Relaxed point defects in HgCd5O6 (C2/m)

Each is one defect in a periodic cell, named by the atoms that it adds and removes. Nearby atoms may have rearranged, and its site needn't be the most stable one. Unless it was free, the lattice is the bulk crystal's, which may come from another functional.

One Cd vacancy (Cd24Hg5O30), relaxed in r2SCAN:
59
Lattice="-7.7743 0 5.455 -6.7415 5.0144 -5.4678 -13.4829 0 -10.9356" pbc="T T T"
O -17.339 3.339 -12.318
Cd -16.413 1.636 -10.969
Cd -13.514 3.347 -10.898
Cd -19.262 3.378 -10.91
O -15.481 3.194 -9.653
O -18.337 1.675 -9.561
O -12.51 1.719 -9.551
O -21.234 3.326 -9.551
O -15.465 0 -9.509
Cd -11.56 0 -8.191
Cd -20.277 1.651 -8.223
Cd -14.467 1.713 -8.206
Cd -23.173 3.363 -8.201
Cd -17.322 3.354 -8.225
Cd -11.612 3.354 -8.186
O -19.249 0 -6.872
O -13.469 0 -6.902
O -22.216 1.689 -6.873
O -16.424 1.719 -6.86
O -10.597 1.675 -6.85
O -19.351 3.256 -6.891
O -13.453 3.194 -6.758
Hg -15.442 0 -5.48
Cd -18.354 1.681 -5.478
Cd -15.42 3.347 -5.513
Cd -9.672 3.378 -5.501
Hg -9.57 0 -5.383
Cd -12.52 1.636 -5.442
Cd -6.772 1.667 -5.43
O -5.565 0 -4.248
O -8.74 1.821 -4.186
O -17.459 0 -4.084
O -14.492 1.689 -4.083
O -17.357 3.256 -4.065
O -11.595 3.339 -4.093
O -5.768 3.295 -4.083
O -11.644 0 -4.031
Cd -10.581 1.661 -2.757
Cd -13.536 3.363 -2.755
Cd -13.523 0 -2.712
Cd -16.431 1.651 -2.733
Cd -4.87 1.661 -2.719
Cd -7.725 3.301 -2.738
O -15.398 0 -1.408
O -3.807 0 -1.444
O -12.61 1.759 -1.423
O -15.474 3.326 -1.405
O -9.683 3.295 -1.392
O -6.711 1.821 -1.29
O -9.886 0 -1.228
Hg -5.88 0 -0.092
Hg -11.613 0 -0.01
Hg -0.009 0 0.005
Cd -8.678 1.667 -0.045
Cd -11.613 3.333 -0.01
O -7.827 0 1.388
O -10.615 1.759 1.402
Cd -9.703 0 2.691
Cd -3.891 0 2.715

One O vacancy (Cd25Hg5O29), relaxed in r2SCAN:
59
Lattice="-7.7743 0 5.455 -6.7415 5.0144 -5.4678 -13.4829 0 -10.9356" pbc="T T T"
O -17.346 3.345 -12.291
Cd -16.43 1.659 -10.918
Cd -19.279 3.277 -10.915
Cd -13.479 3.346 -10.926
Hg -22.195 5.002 -10.94
Hg -16.379 5.006 -10.942
O -18.264 1.749 -9.511
O -12.515 1.762 -9.482
O -21.214 3.314 -9.548
O -15.336 3.295 -9.477
O -18.387 4.993 -9.515
Cd -11.478 3.388 -8.261
Cd -11.565 0.018 -8.194
Cd -14.487 1.61 -8.238
Cd -20.235 1.651 -8.247
Cd -23.168 3.353 -8.205
Cd -17.354 3.353 -8.192
Cd -20.271 5.006 -8.196
O -19.241 0.018 -6.867
O -13.441 0.098 -6.874
O -10.667 1.764 -6.853
O -16.311 5.01 -6.881
O -22.23 1.724 -6.82
O -16.345 1.739 -6.834
O -19.325 3.305 -6.825
Hg -12.857 4.479 -5.914
Hg -21.253 0.012 -5.495
Cd -18.354 1.663 -5.482
Cd -9.668 3.364 -5.48
Cd -12.501 1.598 -5.406
Cd -15.512 3.354 -5.416
O -14.454 1.734 -4.122
O -8.687 1.691 -4.128
O -17.376 3.291 -4.111
O -11.561 3.281 -4.067
O -5.766 3.334 -4.089
O -8.742 4.986 -4.064
O -17.456 0.02 -4.049
O -5.846 0.014 -4.028
Cd -7.752 0.082 -2.788
Cd -13.525 3.379 -2.755
Cd -16.426 1.65 -2.731
Cd -10.631 1.667 -2.721
Cd -4.826 1.683 -2.71
Cd -7.734 3.381 -2.738
O -15.41 0.004 -1.42
O -3.775 0.034 -1.43
O -12.601 1.721 -1.393
O -6.796 1.797 -1.414
O -15.499 3.288 -1.404
O -9.694 3.314 -1.388
Hg -11.619 0.034 -0.018
Cd -14.509 1.696 -0.022
Cd -8.684 1.68 -0.001
Cd -11.606 3.356 -0.004
O -7.832 0.023 1.433
O -10.645 1.727 1.367
Cd -9.677 0.035 2.746
Cd -3.926 0.002 2.677
